Relaxed structures: bilayer ZrI2

The layers stand free in vacuum.

One layer alone (4 I and 2 Zr atoms), relaxed in r2SCAN+rVV10:
6
Lattice="3.7498 0 0 0 6.8634 0 0 0 25.92" pbc="T T F"
I 2.812 1.388 14.515
I 0.937 4.84 15.079
Zr 0.937 0.668 16.669
Zr 2.812 3.234 16.764
I 2.812 5.925 18.354
I 0.937 2.513 18.918
